Relaxed crystal structures

Rb4Ti4Si3O16 (R3m), relaxed in r2SCAN:
{"group": "R3m", "cell": {"a": 10.868, "c": 13.548}, "sites": [["Rb", "3a", 0, 0, 0.68], ["Rb", "9b", 0.145, -0.145, 0.3186], ["Ti", "3a", 0, 0, 0.119], ["Ti", "9b", -0.0942, 0.0942, -0.0603], ["Si", "9b", -0.167, 0.167, 0.1508], ["O", "3a", 0, 0, -0.13], ["O", "9b", 0.0793, -0.0793, 0.0231], ["O", "9b", -0.0865, 0.0865, 0.1946], ["O", "9b", -0.1733, 0.1733, 0.0301], ["O", "18c", 0.254, 0.2561, -0.1441]]}

Rb4Ti4Si3O16 (P-43m), relaxed in r2SCAN:
{"group": "P-43m", "cell": {"a": 7.647}, "sites": [["Rb", "1b", 0.5, 0.5, 0.5], ["Rb", "3c", 0, 0.5, 0.5], ["Ti", "4e", 0.1398, 0.1398, 0.1398], ["Si", "3d", 0.5, 0, 0], ["O", "4e", 0.8805, 0.8805, 0.8805], ["O", "12i", 0.1293, 0.1293, 0.3895]]}

Rb4Ge4Si3O16 (R3m), relaxed in r2SCAN:
{"group": "R3m", "cell": {"a": 10.583, "c": 13.113}, "sites": [["Rb", "3a", 0, 0, 0.675], ["Rb", "9b", 0.144, -0.144, 0.341], ["Ge", "3a", 0, 0, 0.1315], ["Ge", "9b", -0.093, 0.093, -0.0488], ["Si", "9b", -0.1668, 0.1668, 0.163], ["O", "3a", 0, 0, -0.1223], ["O", "9b", 0.0804, -0.0804, 0.0354], ["O", "9b", -0.084, 0.084, 0.2081], ["O", "9b", -0.1727, 0.1727, 0.038], ["O", "18c", 0.2576, 0.2551, -0.1312]]}

RbAlSi3O8 (Cc), relaxed in r2SCAN:
{"group": "Cc", "cell": {"a": 10.222, "b": 9.881, "c": 9.858, "beta": 120.04}, "sites": [["Rb", "4a", 0, 0.0816, 0], ["Al", "4a", 0.2075, 0.2444, 0.7471], ["Si", "4a", 0.1186, 0.4748, 0.0935], ["Si", "4a", 0.3648, 0.285, 0.1062], ["Si", "4a", 0.4154, 0.0008, 0.237], ["O", "4a", 0.0014, 0.4341, 0.9123], ["O", "4a", 0.0384, 0.1804, 0.7286], ["O", "4a", 0.0395, 0.4385, 0.1971], ["O", "4a", 0.1688, 0.371, 0.6087], ["O", "4a", 0.2631, 0.3725, 0.1611], ["O", "4a", 0.2922, 0.1082, 0.7127], ["O", "4a", 0.3188, 0.321, 0.9296], ["O", "4a", 0.3264, 0.1257, 0.1169]]}

Rb4Ti3Si4O16 (R3m), relaxed in r2SCAN:
{"group": "R3m", "cell": {"a": 10.622, "c": 13.588}, "sites": [["Rb", "3a", 0, 0, 0.675], ["Rb", "9b", 0.1423, -0.1423, 0.3162], ["Si", "3a", 0, 0, 0.1109], ["Ti", "9b", -0.0959, 0.0959, -0.0606], ["Si", "9b", -0.1631, 0.1631, 0.1494], ["O", "3a", 0, 0, -0.1324], ["O", "9b", 0.0768, -0.0768, 0.0267], ["O", "9b", -0.0788, 0.0788, 0.1837], ["O", "9b", -0.1767, 0.1767, 0.0304], ["O", "18c", 0.26, 0.2654, -0.1394]]}
